Relaxed point defects in In3GaO6 (R-3)

Each is one defect in a periodic cell, named by the atoms that it adds and removes. Nearby atoms may have rearranged, and its site needn't be the most stable one. Unless it was free, the lattice is the bulk crystal's, which may come from another functional.

Sn in place of one In atom (Ga8In23O48Sn, charge +1), relaxed in r2SCAN:
80
Lattice="0 0 -10.5749 -8.9412 5.1622 -3.525 8.9412 5.1622 -3.525" pbc="T T T"
O 0.583 8.915 -16.382
In -1.378 8.581 -15.435
O 2.761 7.925 -14.828
O -5.163 4.159 -13.362
O 3.77 4.152 -13.37
O -1.01 8.933 -13.371
O 0.585 3.723 -12.864
O -1.532 5.362 -12.862
O 0.954 6.382 -12.858
O 7.432 5.45 -12.814
In -3.654 5.681 -12.769
In 5.272 5.669 -12.763
In 2.279 8.063 -12.756
Ga -4.468 2.579 -12.333
Ga 0.008 10.303 -12.345
In -1.386 3.413 -11.93
In -6.734 4.825 -11.906
In 2.195 4.831 -11.915
In -0.813 7.222 -11.918
O -5.431 6.519 -11.829
O 3.548 6.519 -11.802
O -2.938 7.54 -11.822
O 2.758 2.761 -11.313
O -3.438 3.972 -11.302
O 5.502 3.979 -11.322
O 0.697 8.741 -11.3
O -1.007 3.679 -9.815
O -7.225 4.972 -9.841
O 1.696 4.964 -9.833
O -0.704 6.724 -9.846
O 0.89 1.273 -9.297
In 2.296 2.918 -9.251
O -3.891 6.316 -9.348
O 5.061 6.315 -9.344
O 2.928 7.955 -9.328
In -3.1 4.331 -9.241
In 5.854 4.32 -9.244
In 0.809 8.259 -9.228
Ga -0.004 5.177 -8.809
Sn -0.81 2.08 -8.399
In -5.853 6.005 -8.399
In 3.092 6.015 -8.382
In -2.285 7.418 -8.398
O -2.866 2.382 -8.265
O -5.042 4.001 -8.294
O 3.878 4.021 -8.291
O -0.953 9.099 -8.275
O 0.622 3.544 -7.785
O -1.72 5.337 -7.8
O 7.243 5.375 -7.812
O 1.013 6.543 -7.773
Ga 4.468 2.585 -7.06
Ga -4.478 2.589 -7.035
O -0.703 1.568 -6.414
O -5.494 6.352 -6.33
O 3.457 6.355 -6.311
O -2.747 7.571 -6.325
O 2.932 2.791 -5.826
O -3.525 3.813 -5.819
O 5.42 3.813 -5.829
In 0.823 3.102 -5.695
In -2.191 5.495 -5.719
In 6.748 5.49 -5.73
In 1.386 6.903 -5.703
Ga -4.469 7.742 -5.297
In -2.29 2.262 -4.861
In 3.662 4.647 -4.867
In -5.282 4.653 -4.861
O -0.945 3.921 -4.776
O 1.537 4.955 -4.763
O -0.585 6.59 -4.765
O -7.402 4.967 -4.746
O 0.993 1.392 -4.286
O -3.771 6.172 -4.269
O 5.181 6.166 -4.249
Ga 0.002 5.158 -3.526
O -2.763 2.392 -2.793
In 1.381 1.735 -2.205
O -0.587 1.426 -1.242
Ga 0.002 0.002 -0.013
